Relaxed structures: Pnma TiB(001) on Fm-3m Cu(111)

3 cells of TiB(001) on 10 of Cu(111), with [1-10] along [2-31]; the film is strained by +1.4% and −2.4% in the plane and +0.4% along its normal. The learned potential PET-MAD placed the film on the substrate, for up to three pairs of terminations. DFT then relaxed up to 6 Å on each side of the interface, with the rest of the substrate held and the rest of the film rigid, and the same atoms of each slab alone.

The interface (36 B, 60 Cu and 36 Ti atoms), relaxed in r2SCAN+rVV10:
132
Lattice="-1.262 6.5574 0 -7.5718 -4.3716 0 0 0 38.4" pbc="T T F"
Cu -7.571 -1.462 6.965
Cu -5.047 -1.462 6.965
Cu -6.309 0.724 6.965
Cu -3.785 0.724 6.965
Cu -1.261 0.724 6.965
Cu -7.571 2.909 6.965
Cu -5.047 2.909 6.965
Cu -2.523 2.909 6.965
Cu -3.785 5.095 6.965
Cu -1.261 5.095 6.965
Cu -7.572 -2.92 8.992
Cu -6.31 -0.734 8.992
Cu -3.786 -0.734 8.992
Cu -7.572 1.452 8.992
Cu -5.048 1.452 8.992
Cu -2.524 1.452 8.992
Cu -6.31 3.638 8.992
Cu -3.786 3.638 8.992
Cu -1.262 3.638 8.992
Cu -2.524 5.823 8.992
Cu -7.567 -4.369 11.024
Cu -6.305 -2.184 11.024
Cu -3.781 -2.184 11.024
Cu -7.567 0.002 11.024
Cu -5.043 0.002 11.024
Cu -2.519 0.002 11.024
Cu -6.305 2.188 11.024
Cu -3.781 2.188 11.024
Cu -1.257 2.188 11.024
Cu -2.519 4.374 11.024
Cu -6.326 -3.613 13.04
Cu -7.551 -1.459 13.004
Cu -2.531 2.892 13.041
Cu -4.999 -1.438 13.051
Cu -1.313 0.715 13.116
Cu -6.32 0.762 13.074
Cu -5.047 2.919 13.062
Cu -1.291 5.152 13.065
Cu -2.509 -1.438 13.153
Cu -3.804 0.743 13.155
Cu -1.213 3.649 14.913
Cu -6.263 -0.744 14.99
Cu -7.672 -2.954 15.066
Cu -5.069 -2.915 15.056
Cu -7.619 1.56 15.081
Cu -3.739 3.584 15.077
Cu -3.742 -0.715 15.229
Cu -5.103 1.495 15.232
Cu -2.545 1.426 15.313
Cu -2.533 5.73 15.823
Cu -7.534 0.026 16.836
Cu -6.47 -2.208 16.982
Cu -2.163 3.429 17.007
Cu -5.012 4.173 17.012
Cu -5.201 -0.096 17.167
Cu -1.111 1.218 17.403
Cu -3.997 1.945 17.474
Cu -6.586 2.218 17.458
Cu -2.909 -0.267 18.044
Cu -1.434 5.653 18.176
B -6.982 -3.221 18.817
B -2.386 1.991 18.907
Ti -7.955 -1.112 19.036
B -5.27 2.771 19.014
Ti -5.072 -1.811 19.083
Ti -3.372 4.045 19.066
Ti -4.24 1.01 20.019
Ti -1.276 0.345 20.099
Ti -7.136 1.733 20.056
B -1.55 4.809 20.325
B -3.233 -1.014 20.354
B -6.184 -0.325 20.386
Ti -6.774 -2.389 21.243
B -4.795 -1.001 21.215
B -7.748 -0.276 21.197
Ti -2.142 2.732 21.235
Ti -5.09 3.458 21.249
B -3.11 4.841 21.199
Ti -2.976 -0.131 22.44
Ti -5.919 0.59 22.444
Ti -1.284 5.694 22.43
B -1.014 1.192 22.529
B -3.959 1.919 22.531
B -6.898 2.645 22.533
B -7.016 -3.191 23.438
B -2.388 1.911 23.434
B -5.333 2.637 23.439
Ti -5.051 -1.852 23.546
Ti -7.998 -1.122 23.543
Ti -3.367 3.981 23.54
Ti -1.265 0.337 24.705
Ti -4.21 1.065 24.705
Ti -7.154 1.794 24.705
B -3.229 -1.005 24.811
B -6.174 -0.276 24.811
B -1.546 4.824 24.811
B -4.797 -0.993 25.719
B -7.742 -0.264 25.719
B -3.115 4.836 25.719
Ti -6.762 -2.336 25.824
Ti -2.135 2.764 25.824
Ti -5.079 3.493 25.824
Ti -2.98 -0.164 26.971
Ti -5.925 0.565 26.971
Ti -1.297 5.665 26.971
B -1.013 1.191 27.077
B -3.957 1.92 27.077
B -6.902 2.648 27.077
B -7.02 -3.204 27.98
B -2.393 1.896 27.98
B -5.337 2.625 27.98
Ti -5.059 -1.873 28.112
Ti -8.003 -1.145 28.112
Ti -3.376 3.955 28.112
Ti -1.272 0.318 29.224
Ti -4.217 1.047 29.224
Ti -7.161 1.776 29.224
B -3.237 -1.036 29.387
B -6.182 -0.308 29.387
B -1.554 4.792 29.387
B -4.796 -0.997 30.236
B -7.74 -0.268 30.236
B -3.113 4.832 30.236
Ti -6.78 -2.351 30.501
Ti -2.152 2.749 30.501
Ti -5.097 3.478 30.501
B -1.057 1.039 31.365
B -4.002 1.768 31.365
B -6.947 2.497 31.365
Ti -2.934 -0.1 31.496
Ti -5.879 0.628 31.496
Ti -1.252 5.729 31.496

The strained slab of Pnma TiB(001) alone (36 B and 36 Ti atoms), relaxed in r2SCAN+rVV10:
72
Lattice="-1.262 6.5574 0 -7.5718 -4.3716 0 0 0 25.6" pbc="T T F"
Ti -5.089 -1.89 6.553
Ti -8.034 -1.161 6.553
Ti -3.407 3.939 6.553
B -6.959 -3.014 6.729
B -2.332 2.086 6.729
B -5.276 2.814 6.729
Ti -1.247 0.351 7.532
Ti -4.191 1.079 7.532
Ti -7.136 1.808 7.532
B -3.241 -1.006 7.824
B -6.186 -0.277 7.824
B -1.558 4.823 7.824
B -4.804 -0.976 8.661
B -7.748 -0.247 8.661
B -3.121 4.853 8.661
Ti -6.762 -2.319 8.837
Ti -2.135 2.782 8.837
Ti -5.079 3.51 8.837
Ti -2.971 -0.117 9.941
Ti -5.916 0.611 9.941
Ti -1.289 5.711 9.941
B -1.014 1.205 10.075
B -3.959 1.934 10.075
B -6.904 2.662 10.075
B -7.023 -3.191 10.991
B -2.396 1.91 10.991
B -5.34 2.638 10.991
Ti -5.052 -1.831 11.074
Ti -7.996 -1.102 11.074
Ti -3.369 3.998 11.074
Ti -1.269 0.342 12.239
Ti -4.214 1.071 12.239
Ti -7.159 1.799 12.239
B -3.233 -1 12.346
B -6.178 -0.271 12.346
B -1.551 4.829 12.346
B -4.801 -0.987 13.253
B -7.746 -0.259 13.253
B -3.119 4.841 13.253
Ti -6.766 -2.331 13.358
Ti -2.139 2.77 13.358
Ti -5.083 3.498 13.358
Ti -2.984 -0.159 14.505
Ti -5.929 0.57 14.505
Ti -1.302 5.67 14.505
B -1.017 1.196 14.611
B -3.962 1.925 14.611
B -6.906 2.654 14.611
B -7.024 -3.199 15.514
B -2.397 1.902 15.514
B -5.341 2.63 15.514
Ti -5.063 -1.868 15.646
Ti -8.007 -1.14 15.646
Ti -3.38 3.961 15.646
Ti -1.276 0.324 16.757
Ti -4.221 1.052 16.757
Ti -7.166 1.781 16.757
B -3.241 -1.031 16.921
B -6.186 -0.302 16.921
B -1.559 4.798 16.921
B -4.8 -0.991 17.77
B -7.745 -0.263 17.77
B -3.118 4.837 17.77
Ti -6.784 -2.345 18.035
Ti -2.157 2.755 18.035
Ti -5.101 3.483 18.035
B -1.062 1.045 18.899
B -4.006 1.773 18.899
B -6.951 2.502 18.899
Ti -2.939 -0.095 19.03
Ti -5.883 0.634 19.03
Ti -1.256 5.734 19.03

The interface (36 B, 60 Cu and 36 Ti atoms), relaxed in r2SCAN+rVV10:
132
Lattice="-1.262 6.5574 0 -7.5718 -4.3716 0 0 0 38.4" pbc="T T F"
Cu -7.571 -1.462 6.952
Cu -5.047 -1.462 6.952
Cu -6.309 0.724 6.952
Cu -3.785 0.724 6.952
Cu -1.261 0.724 6.952
Cu -7.571 2.909 6.952
Cu -5.047 2.909 6.952
Cu -2.523 2.909 6.952
Cu -3.785 5.095 6.952
Cu -1.261 5.095 6.952
Cu -7.572 -2.92 8.979
Cu -6.31 -0.734 8.979
Cu -3.786 -0.734 8.979
Cu -7.572 1.452 8.979
Cu -5.048 1.452 8.979
Cu -2.524 1.452 8.979
Cu -6.31 3.638 8.979
Cu -3.786 3.638 8.979
Cu -1.262 3.638 8.979
Cu -2.524 5.823 8.979
Cu -7.567 -4.369 11.012
Cu -6.305 -2.184 11.012
Cu -3.781 -2.184 11.012
Cu -7.567 0.002 11.012
Cu -5.043 0.002 11.012
Cu -2.519 0.002 11.012
Cu -6.305 2.188 11.012
Cu -3.781 2.188 11.012
Cu -1.257 2.188 11.012
Cu -2.519 4.374 11.012
Cu -5.106 -1.478 12.993
Cu -1.249 0.738 13.04
Cu -3.78 0.791 13.016
Cu -3.764 5.091 13.028
Cu -7.603 -1.442 13.054
Cu -6.301 0.748 13.07
Cu -7.55 2.897 13.086
Cu -5.044 2.954 13.142
Cu -1.224 5.082 13.057
Cu -2.535 2.941 13.152
Cu -3.888 -0.734 14.833
Cu -2.447 5.784 14.995
Cu -7.491 -2.86 15.054
Cu -6.346 -0.717 15.066
Cu -5.062 1.441 15.132
Cu -2.442 1.394 15.125
Cu -5.042 -2.859 15.245
Cu -7.604 1.442 15.207
Cu -1.265 3.582 15.263
Cu -3.793 3.636 15.382
Cu -2.717 -0.564 16.739
Cu -4.951 -0.786 17.081
Cu -0.559 0.516 17.051
Cu -3.723 1.68 17.125
Cu -6.36 2.183 17.117
Cu -7.331 -0.215 17.265
Cu -2.216 4.66 17.322
Cu -6.366 -2.404 17.984
Cu -1.542 2.568 17.952
Cu -4.601 3.843 17.964
Ti -2.392 0.054 19.021
Ti -5.335 0.787 18.993
Ti -8.229 1.52 18.987
B -0.453 1.307 19.206
B -3.396 2.095 19.172
B -6.333 2.838 19.171
B -1.833 2.066 20.043
B -4.761 2.849 19.99
B -6.456 -3.023 20.055
Ti -4.496 -1.645 20.095
Ti -7.432 -0.932 20.061
Ti -2.784 4.166 20.072
B -2.66 -0.83 21.348
B -5.609 -0.092 21.344
Ti -0.701 0.504 21.279
Ti -3.651 1.245 21.261
Ti -6.579 1.975 21.263
B -0.973 5 21.342
B -7.173 -0.083 22.244
B -2.545 5.012 22.247
B -4.23 -0.81 22.252
Ti -6.191 -2.143 22.363
Ti -1.56 2.954 22.362
Ti -4.505 3.686 22.363
Ti -2.405 0.034 23.527
Ti -5.348 0.766 23.526
Ti -8.292 1.491 23.526
B -0.442 1.376 23.638
B -3.386 2.104 23.638
B -6.331 2.833 23.638
B -6.445 -3.008 24.538
B -1.818 2.092 24.538
B -4.763 2.821 24.538
Ti -4.481 -1.666 24.644
Ti -7.426 -0.937 24.644
Ti -2.799 4.163 24.644
Ti -0.696 0.519 25.811
Ti -3.64 1.248 25.811
Ti -6.585 1.977 25.811
B -2.66 -0.822 25.917
B -5.604 -0.094 25.917
B -0.977 5.007 25.917
B -4.227 -0.809 26.813
B -7.172 -0.08 26.813
B -2.545 5.02 26.813
Ti -6.192 -2.154 26.922
Ti -1.565 2.947 26.922
Ti -4.51 3.675 26.922
Ti -2.408 0.027 28.088
Ti -5.353 0.756 28.088
Ti -8.297 1.485 28.088
B -0.445 1.367 28.203
B -3.389 2.096 28.203
B -6.334 2.824 28.203
B -6.447 -3.019 29.109
B -1.819 2.081 29.109
B -4.764 2.81 29.109
Ti -4.492 -1.686 29.161
Ti -7.437 -0.957 29.161
Ti -2.809 4.143 29.161
Ti -0.702 0.504 30.376
Ti -3.647 1.233 30.376
Ti -6.591 1.961 30.376
B -2.663 -0.806 30.535
B -5.608 -0.077 30.535
B -0.981 5.023 30.535
B -4.257 -0.885 31.217
B -7.202 -0.157 31.217
B -2.575 4.944 31.217
Ti -6.139 -2.034 31.493
Ti -1.512 3.066 31.493
Ti -4.457 3.794 31.493

The strained slab of Pnma TiB(001) alone (36 B and 36 Ti atoms), relaxed in r2SCAN+rVV10:
72
Lattice="-1.262 6.5574 0 -7.5718 -4.3716 0 0 0 25.6" pbc="T T F"
Ti -2.342 0.146 6.495
Ti -5.287 0.875 6.495
Ti -8.231 1.603 6.495
B -0.478 1.263 6.843
B -3.423 1.992 6.843
B -6.367 2.721 6.843
B -6.458 -3.027 7.556
Ti -4.487 -1.685 7.645
Ti -7.432 -0.956 7.645
B -1.831 2.073 7.556
B -4.775 2.802 7.556
Ti -2.804 4.144 7.645
B -2.653 -0.829 8.894
B -5.598 -0.101 8.894
Ti -0.698 0.502 8.897
Ti -3.643 1.231 8.897
Ti -6.587 1.959 8.897
B -0.97 4.999 8.894
B -4.225 -0.82 9.8
B -7.17 -0.091 9.8
B -2.542 5.009 9.8
Ti -6.188 -2.155 9.92
Ti -1.56 2.945 9.92
Ti -4.505 3.674 9.92
Ti -2.402 0.023 11.101
Ti -5.347 0.751 11.101
Ti -8.291 1.48 11.101
B -0.438 1.374 11.216
B -3.383 2.102 11.216
B -6.327 2.831 11.216
B -6.442 -3.012 12.113
B -1.815 2.088 12.113
B -4.76 2.816 12.113
Ti -4.479 -1.67 12.219
Ti -7.423 -0.942 12.219
Ti -2.796 4.158 12.219
Ti -0.693 0.515 13.385
Ti -3.637 1.244 13.385
Ti -6.582 1.972 13.385
B -2.657 -0.827 13.491
B -5.601 -0.098 13.491
B -0.974 5.002 13.491
B -4.224 -0.814 14.387
B -7.169 -0.085 14.387
B -2.542 5.015 14.387
Ti -6.189 -2.158 14.496
Ti -1.562 2.942 14.496
Ti -4.507 3.671 14.496
Ti -2.405 0.023 15.663
Ti -5.35 0.752 15.663
Ti -8.294 1.48 15.663
B -0.442 1.363 15.778
B -3.387 2.091 15.778
B -6.331 2.82 15.778
B -6.444 -3.024 16.683
Ti -4.489 -1.69 16.735
Ti -7.434 -0.962 16.735
B -1.817 2.076 16.683
B -4.761 2.805 16.683
Ti -2.807 4.138 16.735
Ti -0.699 0.5 17.951
Ti -3.644 1.228 17.951
Ti -6.588 1.957 17.951
B -2.66 -0.81 18.11
B -5.605 -0.082 18.11
B -0.978 5.019 18.11
B -4.254 -0.89 18.792
B -7.199 -0.161 18.792
B -2.572 4.939 18.792
Ti -6.136 -2.039 19.067
Ti -1.509 3.061 19.067
Ti -4.454 3.79 19.067

The interface (36 B, 60 Cu and 36 Ti atoms), relaxed in r2SCAN+rVV10:
132
Lattice="-1.262 6.5574 0 -7.5718 -4.3716 0 0 0 38.4" pbc="T T F"
Cu -7.571 -1.462 6.773
Cu -5.047 -1.462 6.773
Cu -6.309 0.724 6.773
Cu -3.785 0.724 6.773
Cu -1.261 0.724 6.773
Cu -7.571 2.909 6.773
Cu -5.047 2.909 6.773
Cu -2.523 2.909 6.773
Cu -3.785 5.095 6.773
Cu -1.261 5.095 6.773
Cu -7.572 -2.92 8.801
Cu -6.31 -0.734 8.801
Cu -3.786 -0.734 8.801
Cu -7.572 1.452 8.801
Cu -5.048 1.452 8.801
Cu -2.524 1.452 8.801
Cu -6.31 3.638 8.801
Cu -3.786 3.638 8.801
Cu -1.262 3.638 8.801
Cu -2.524 5.823 8.801
Cu -7.567 -4.369 10.833
Cu -6.305 -2.184 10.833
Cu -3.781 -2.184 10.833
Cu -7.567 0.002 10.833
Cu -5.043 0.002 10.833
Cu -2.519 0.002 10.833
Cu -6.305 2.188 10.833
Cu -3.781 2.188 10.833
Cu -1.257 2.188 10.833
Cu -2.519 4.374 10.833
Cu -6.315 0.728 12.848
Cu -6.301 -3.63 12.87
Cu -7.572 -1.439 12.901
Cu -5.044 -1.426 12.907
Cu -2.531 -1.442 12.935
Cu -3.77 0.722 12.852
Cu -1.245 0.728 12.875
Cu -5.04 2.935 12.875
Cu -2.529 2.929 12.885
Cu -1.279 5.106 12.88
Cu -5.032 1.427 14.82
Cu -7.544 -2.914 14.908
Cu -5.028 -2.873 14.901
Cu -7.563 1.426 14.866
Cu -2.508 1.434 14.862
Cu -1.28 3.655 14.948
Cu -6.311 -0.711 14.981
Cu -3.795 -0.702 15.045
Cu -3.784 3.654 14.98
Cu -2.505 5.817 14.989
Cu -6.235 2.191 16.759
Cu -3.805 2.097 16.859
Cu -8.656 2.182 16.931
Cu -1.284 2.159 16.895
Cu -6.288 -2.224 17.02
Cu -2.426 -0.014 17.032
Cu -7.631 -0.145 17.084
Cu -5.031 4.352 17.114
Cu -5.163 -0.094 17.207
Cu -2.542 4.308 17.202
B -6.72 1.089 18.418
B -0.951 -0.544 18.47
B -3.739 0.513 18.51
B -8.182 1.636 19.149
B -5.191 1.018 19.199
Ti -6.223 3.085 19.248
B -2.261 0.24 19.275
Ti -0.32 1.558 19.259
Ti -3.153 2.484 19.256
Ti -4.131 -0.76 20.307
Ti -7.057 -0.041 20.302
Ti -2.45 5.065 20.384
B -6.101 -2.085 20.64
B -1.443 3.027 20.666
B -4.415 3.76 20.659
B -7.646 -2.051 21.468
Ti -2.043 0.969 21.53
Ti -4.996 1.693 21.505
Ti -7.942 2.409 21.506
B -3.024 3.051 21.486
B -5.973 3.779 21.461
Ti -5.821 -1.187 22.714
Ti -1.191 3.911 22.728
Ti -4.149 4.642 22.727
B -3.865 0.144 22.793
B -6.808 0.871 22.796
B -2.182 5.972 22.803
B -2.296 0.132 23.707
B -5.24 0.862 23.697
B -8.183 1.591 23.702
Ti -0.33 1.472 23.813
Ti -3.279 2.199 23.812
Ti -6.223 2.929 23.809
Ti -4.118 -0.713 24.976
Ti -7.063 0.016 24.976
Ti -2.436 5.116 24.976
B -6.082 -2.054 25.082
B -1.455 3.046 25.082
B -4.4 3.774 25.082
B -7.65 -2.042 25.99
B -3.023 3.058 25.99
B -5.968 3.786 25.99
Ti -2.043 0.986 26.095
Ti -4.988 1.715 26.095
Ti -7.932 2.443 26.095
Ti -5.834 -1.215 27.247
Ti -1.207 3.885 27.247
Ti -4.152 4.614 27.247
B -3.868 0.134 27.339
B -6.813 0.863 27.339
B -2.186 5.963 27.339
B -2.299 0.118 28.236
B -5.244 0.847 28.236
B -8.188 1.576 28.236
Ti -0.341 1.446 28.394
Ti -3.286 2.174 28.394
Ti -6.23 2.903 28.394
Ti -4.125 -0.706 29.526
Ti -7.069 0.022 29.526
Ti -2.442 5.123 29.526
B -6.097 -2.085 29.623
B -1.47 3.015 29.623
B -4.415 3.743 29.623
B -7.654 -2.032 30.555
B -3.027 3.068 30.555
B -5.972 3.797 30.555
Ti -2.026 0.978 30.662
Ti -4.97 1.706 30.662
Ti -7.915 2.435 30.662
Ti -5.859 -1.163 31.67
Ti -1.232 3.938 31.67
Ti -4.176 4.666 31.67

The strained slab of Pnma TiB(001) alone (36 B and 36 Ti atoms), relaxed in r2SCAN+rVV10:
72
Lattice="-1.262 6.5574 0 -7.5718 -4.3716 0 0 0 26.88" pbc="T T F"
B -0.791 -0.288 6.981
B -3.736 0.44 6.981
B -6.68 1.169 6.98
B -2.213 0.272 7.392
B -5.157 1 7.392
B -8.102 1.729 7.392
Ti -7.814 -2.669 7.601
Ti -3.187 2.431 7.601
Ti -6.132 3.159 7.601
Ti -4.123 -0.787 8.734
Ti -7.068 -0.058 8.734
Ti -2.44 5.042 8.734
B -6.062 -2.056 8.963
B -1.435 3.044 8.963
B -4.38 3.772 8.963
B -7.632 -2.058 9.798
Ti -2.027 0.962 9.786
Ti -4.971 1.69 9.786
Ti -7.916 2.419 9.786
B -3.005 3.042 9.798
B -5.949 3.77 9.798
Ti -5.8 -1.177 11.047
Ti -1.173 3.923 11.047
Ti -4.117 4.652 11.047
B -3.842 0.156 11.098
B -6.786 0.884 11.098
B -2.159 5.985 11.098
B -2.272 0.149 12.006
B -5.217 0.878 12.006
B -8.161 1.607 12.006
Ti -0.311 1.479 12.121
Ti -3.256 2.208 12.121
Ti -6.2 2.936 12.121
Ti -4.096 -0.703 13.282
Ti -7.041 0.026 13.282
Ti -2.414 5.126 13.282
B -6.06 -2.044 13.389
B -1.433 3.056 13.389
B -4.378 3.784 13.389
B -7.628 -2.032 14.296
B -3.001 3.068 14.296
B -5.946 3.796 14.296
Ti -2.021 0.996 14.401
Ti -4.966 1.725 14.401
Ti -7.91 2.453 14.401
Ti -5.812 -1.205 15.554
B -3.846 0.144 15.645
B -6.791 0.873 15.645
Ti -1.185 3.895 15.554
Ti -4.13 4.624 15.554
B -2.163 5.973 15.645
B -2.277 0.128 16.543
B -5.222 0.857 16.543
B -8.166 1.586 16.543
Ti -0.319 1.456 16.7
Ti -3.264 2.184 16.7
Ti -6.208 2.913 16.7
Ti -4.103 -0.696 17.833
Ti -7.047 0.032 17.833
Ti -2.42 5.133 17.833
B -6.075 -2.075 17.93
B -1.448 3.025 17.93
B -4.393 3.753 17.93
B -7.632 -2.022 18.862
B -3.005 3.078 18.862
B -5.95 3.807 18.862
Ti -2.004 0.988 18.968
Ti -4.948 1.716 18.968
Ti -7.893 2.445 18.968
Ti -5.837 -1.153 19.976
Ti -1.21 3.948 19.976
Ti -4.154 4.676 19.976
